Relaxed structures: amorphous Ta92Hf8 oxide

A learned potential made each cell by melting and quenching, and DFT then relaxed it at 0 K.

A cell of the glass, with its volume free (Hf3O71Ta26), relaxed in r2SCAN+rVV10:
100
Lattice="11.2386 0 0 0 11.2386 0 0 0 11.2386" pbc="T T T"
O 0.264 3.786 0.004
O 6.938 4.754 0.023
Ta 3.447 6.804 0.376
O 7.23 0.8 0.584
Ta 10.475 10.186 0.632
O 1.637 6.428 0.878
Ta 5.947 8.687 0.93
O 10.165 0.823 1.032
O 5.188 2.848 1.16
Ta 11 6.511 1.214
O 10.462 8.257 1.202
O 4.067 8.452 1.244
O 1.029 10.23 1.217
Ta 1.228 2.734 1.37
O 8.254 2.863 1.479
O 2.68 3.764 1.456
O 9.505 5.269 1.549
O 7.629 7.912 1.582
O 4.26 5.872 1.925
Ta 8.407 0.9 2.057
O 8.914 10.232 2.085
Ta 4.549 4.099 2.389
O 11.151 3.406 2.633
Ta 9.338 3.837 2.714
O 6.236 9.602 2.705
O 3.868 10.985 2.701
O 1.894 1.596 2.914
Hf 1.877 10.61 2.93
O 0.098 6.185 3.125
O 6.824 0.904 3.195
O 6.308 4.365 3.219
Ta 8.108 8.757 3.244
O 9.256 1.808 3.631
O 11.165 11.07 3.687
Ta 5.378 11.086 3.768
O 3.563 3.506 3.887
O 9.622 7.925 3.919
O 1.976 8.961 3.931
O 8.791 4.969 4.16
O 7.083 7.443 4.215
Ta 6.883 5.62 4.546
O 8.456 10.343 4.608
Ta 2.821 1.863 4.661
O 4.587 1.286 4.824
Ta 9.893 0.257 4.923
O 4.951 5.927 4.863
Ta 10.636 6.512 4.871
O 2.15 0.078 5.078
O 5.507 9.977 5.275
O 0.059 4.788 5.659
O 0.588 7.587 5.695
Hf 1.587 9.421 5.794
O 1.936 2.675 6.11
O 9.17 6.567 6.244
O 10.873 10.336 6.224
O 9.775 1.672 6.304
O 6.825 5.13 6.34
Ta 4.766 5.185 6.593
O 2.807 5.301 6.639
O 4.777 3.331 6.732
O 3.361 9.236 6.838
O 6.711 8.206 6.878
Ta 1.291 4.315 6.957
Ta 5.449 9.737 7.201
O 4.885 0.354 7.359
O 7.149 2.112 7.376
Ta 8.186 7.372 7.597
Ta 8.875 2.078 7.949
O 1.111 9.098 7.904
Ta 5.241 2.036 8.14
O 5.053 6.115 8.15
O 0.558 0.585 8.226
O 9.413 8.666 8.172
O 0.598 5.579 8.287
Ta 10.686 10.145 8.277
O 6.903 10.353 8.308
O 9.188 0.168 8.385
O 9.521 3.798 8.61
O 0.973 3.174 8.667
O 3.432 2.233 8.77
O 4.732 8.943 8.8
Ta 2.854 9.159 8.845
O 7.58 6.331 9.012
Ta 1.85 1.399 9.304
O 5.875 3.657 9.301
O 2.744 10.903 9.472
Ta 10.934 4.594 9.612
O 5.856 1.212 9.782
O 8.281 1.821 9.844
Ta 5.934 5.572 9.902
Ta 7.504 11.136 9.935
O 2.653 7.839 10.125
O 11.204 10.018 10.093
O 4.043 5.375 10.515
O 10.497 6.147 10.56
O 8.816 10.084 10.71
O 6.176 9.968 10.908
O 5.631 7.199 10.972
O 1.562 1.518 11.143
Hf 6.705 2.75 11.075
